Relaxed crystal structures

HfCo2Bi (Pmma), relaxed in r2SCAN+rVV10:
{"group": "Pmma", "cell": {"a": 3.617, "b": 3.515, "c": 23.711}, "sites": [["Hf", "2e", 0.25, 0, 0.0604], ["Hf", "2f", 0.25, 0.5, 0.6298], ["Co", "2e", 0.25, 0, 0.3979], ["Co", "2e", 0.25, 0, 0.5365], ["Co", "2f", 0.25, 0.5, 0.4647], ["Co", "2f", 0.25, 0.5, 0.9703], ["Bi", "2e", 0.25, 0, 0.2832], ["Bi", "2f", 0.25, 0.5, 0.8534]]}

HfCo2Bi (Fm-3m), relaxed in r2SCAN+rVV10:
{"group": "Fm-3m", "cell": {"a": 6.373}, "sites": [["Hf", "4a", 0, 0, 0], ["Bi", "4b", 0.5, 0.5, 0.5], ["Co", "8c", 0.25, 0.25, 0.25]]}

HfCo2Bi (P63/mmc), relaxed in r2SCAN+rVV10:
{"group": "P6_3/mmc", "cell": {"a": 4.32, "c": 8.194}, "sites": [["Hf", "2c", "1/3", "2/3", 0.25], ["Bi", "2a", 0, 0, 0], ["Co", "4f", "1/3", "2/3", 0.6096]]}

HfCo2Bi (P3), relaxed in r2SCAN+rVV10:
{"group": "P3", "cell": {"a": 4.317, "c": 38.337}, "sites": [["Hf", "1a", 0, 0, 0], ["Hf", "1b", "1/3", "2/3", 0.0944], ["Hf", "1c", "2/3", "1/3", 0.1871], ["Hf", "1a", 0, 0, 0.2798], ["Hf", "1b", "1/3", "2/3", 0.3724], ["Hf", "1c", "2/3", "1/3", 0.465], ["Hf", "1a", 0, 0, 0.5576], ["Hf", "1b", "1/3", "2/3", 0.6502], ["Hf", "1c", "2/3", "1/3", 0.7435], ["Bi", "1c", "2/3", "1/3", 0.0481], ["Bi", "1a", 0, 0, 0.1408], ["Bi", "1b", "1/3", "2/3", 0.2334], ["Bi", "1c", "2/3", "1/3", 0.326], ["Bi", "1a", 0, 0, 0.4186], ["Bi", "1b", "1/3", "2/3", 0.5112], ["Bi", "1c", "2/3", "1/3", 0.6039], ["Bi", "1a", 0, 0, 0.6966], ["Bi", "1b", "1/3", "2/3", 0.7897], ["Co", "1a", 0, 0, 0.0717], ["Co", "1b", "1/3", "2/3", 0.1642], ["Co", "1c", "2/3", "1/3", 0.2568], ["Co", "1a", 0, 0, 0.3494], ["Co", "1b", "1/3", "2/3", 0.442], ["Co", "1c", "2/3", "1/3", 0.5347], ["Co", "1a", 0, 0, 0.6273], ["Co", "1b", "1/3", "2/3", 0.7199], ["Co", "1c", "2/3", "1/3", 0.8193], ["Co", "1a", 0, 0, 0.8226], ["Co", "3d", 0.3361, 0, 0.8727], ["Co", "3d", 0.675, 0.0041, 0.9247], ["Co", "1b", "1/3", "2/3", 0.9729], ["Co", "1c", "2/3", "1/3", 0.9767]]}

HfCo2Bi (P3), relaxed in r2SCAN+rVV10:
{"group": "P3", "cell": {"a": 4.318, "c": 76.32}, "sites": [["Hf", "1a", 0, 0, 0], ["Hf", "1b", "1/3", "2/3", 0.0475], ["Hf", "1c", "2/3", "1/3", 0.094], ["Hf", "1a", 0, 0, 0.1405], ["Hf", "1b", "1/3", "2/3", 0.1871], ["Hf", "1c", "2/3", "1/3", 0.2336], ["Hf", "1a", 0, 0, 0.2801], ["Hf", "1b", "1/3", "2/3", 0.3266], ["Hf", "1c", "2/3", "1/3", 0.3731], ["Hf", "1a", 0, 0, 0.4196], ["Hf", "1b", "1/3", "2/3", 0.4661], ["Hf", "1c", "2/3", "1/3", 0.5126], ["Hf", "1a", 0, 0, 0.5591], ["Hf", "1b", "1/3", "2/3", 0.6056], ["Hf", "1c", "2/3", "1/3", 0.6521], ["Hf", "1a", 0, 0, 0.6986], ["Hf", "1b", "1/3", "2/3", 0.7451], ["Hf", "1c", "2/3", "1/3", 0.7919], ["Bi", "1c", "2/3", "1/3", 0.0242], ["Bi", "1a", 0, 0, 0.0708], ["Bi", "1b", "1/3", "2/3", 0.1173], ["Bi", "1c", "2/3", "1/3", 0.1638], ["Bi", "1a", 0, 0, 0.2103], ["Bi", "1b", "1/3", "2/3", 0.2568], ["Bi", "1c", "2/3", "1/3", 0.3033], ["Bi", "1a", 0, 0, 0.3498], ["Bi", "1b", "1/3", "2/3", 0.3963], ["Bi", "1c", "2/3", "1/3", 0.4428], ["Bi", "1a", 0, 0, 0.4893], ["Bi", "1b", "1/3", "2/3", 0.5358], ["Bi", "1c", "2/3", "1/3", 0.5823], ["Bi", "1a", 0, 0, 0.6288], ["Bi", "1b", "1/3", "2/3", 0.6753], ["Bi", "1c", "2/3", "1/3", 0.7218], ["Bi", "1a", 0, 0, 0.7684], ["Bi", "1b", "1/3", "2/3", 0.8152], ["Co", "1a", 0, 0, 0.036], ["Co", "1b", "1/3", "2/3", 0.0825], ["Co", "1c", "2/3", "1/3", 0.129], ["Co", "1a", 0, 0, 0.1755], ["Co", "1b", "1/3", "2/3", 0.222], ["Co", "1c", "2/3", "1/3", 0.2685], ["Co", "1a", 0, 0, 0.315], ["Co", "1b", "1/3", "2/3", 0.3615], ["Co", "1c", "2/3", "1/3", 0.408], ["Co", "1a", 0, 0, 0.4545], ["Co", "1b", "1/3", "2/3", 0.501], ["Co", "1c", "2/3", "1/3", 0.5475], ["Co", "1a", 0, 0, 0.594], ["Co", "1b", "1/3", "2/3", 0.6405], ["Co", "1c", "2/3", "1/3", 0.687], ["Co", "1a", 0, 0, 0.7336], ["Co", "1b", "1/3", "2/3", 0.7801], ["Co", "1c", "2/3", "1/3", 0.83], ["Co", "1a", 0, 0, 0.8318], ["Co", "3d", 0.3356, 0.0017, 0.8569], ["Co", "3d", 0.6668, -0.0004, 0.8831], ["Co", "1a", 0, 0, 0.9095], ["Co", "1b", "1/3", "2/3", 0.9096], ["Co", "1c", "2/3", "1/3", 0.9096], ["Co", "3d", 0.3337, -0.0007, 0.9359], ["Co", "3d", 0.6748, 0.0046, 0.9623], ["Co", "1b", "1/3", "2/3", 0.9866], ["Co", "1c", "2/3", "1/3", 0.9884]]}

HfCo2Bi (P3), relaxed in r2SCAN+rVV10:
{"group": "P3", "cell": {"a": 4.325, "c": 34.212}, "sites": [["Hf", "1a", 0, 0, 0], ["Hf", "1b", "1/3", "2/3", 0.106], ["Hf", "1c", "2/3", "1/3", 0.2096], ["Hf", "1a", 0, 0, 0.3132], ["Hf", "1b", "1/3", "2/3", 0.4168], ["Hf", "1c", "2/3", "1/3", 0.5204], ["Hf", "1a", 0, 0, 0.624], ["Hf", "1b", "1/3", "2/3", 0.7274], ["Bi", "1c", "2/3", "1/3", 0.0543], ["Bi", "1a", 0, 0, 0.1578], ["Bi", "1b", "1/3", "2/3", 0.2614], ["Bi", "1c", "2/3", "1/3", 0.365], ["Bi", "1a", 0, 0, 0.4685], ["Bi", "1b", "1/3", "2/3", 0.5721], ["Bi", "1c", "2/3", "1/3", 0.6757], ["Bi", "1a", 0, 0, 0.7804], ["Co", "1a", 0, 0, 0.0804], ["Co", "1b", "1/3", "2/3", 0.1838], ["Co", "1c", "2/3", "1/3", 0.2874], ["Co", "1a", 0, 0, 0.3909], ["Co", "1b", "1/3", "2/3", 0.4945], ["Co", "1c", "2/3", "1/3", 0.598], ["Co", "1a", 0, 0, 0.7014], ["Co", "1b", "1/3", "2/3", 0.8066], ["Co", "3d", 0.335, 0.0087, 0.8594], ["Co", "3d", 0.6707, 0.0022, 0.9169], ["Co", "1b", "1/3", "2/3", 0.971], ["Co", "1c", "2/3", "1/3", 0.9748]]}
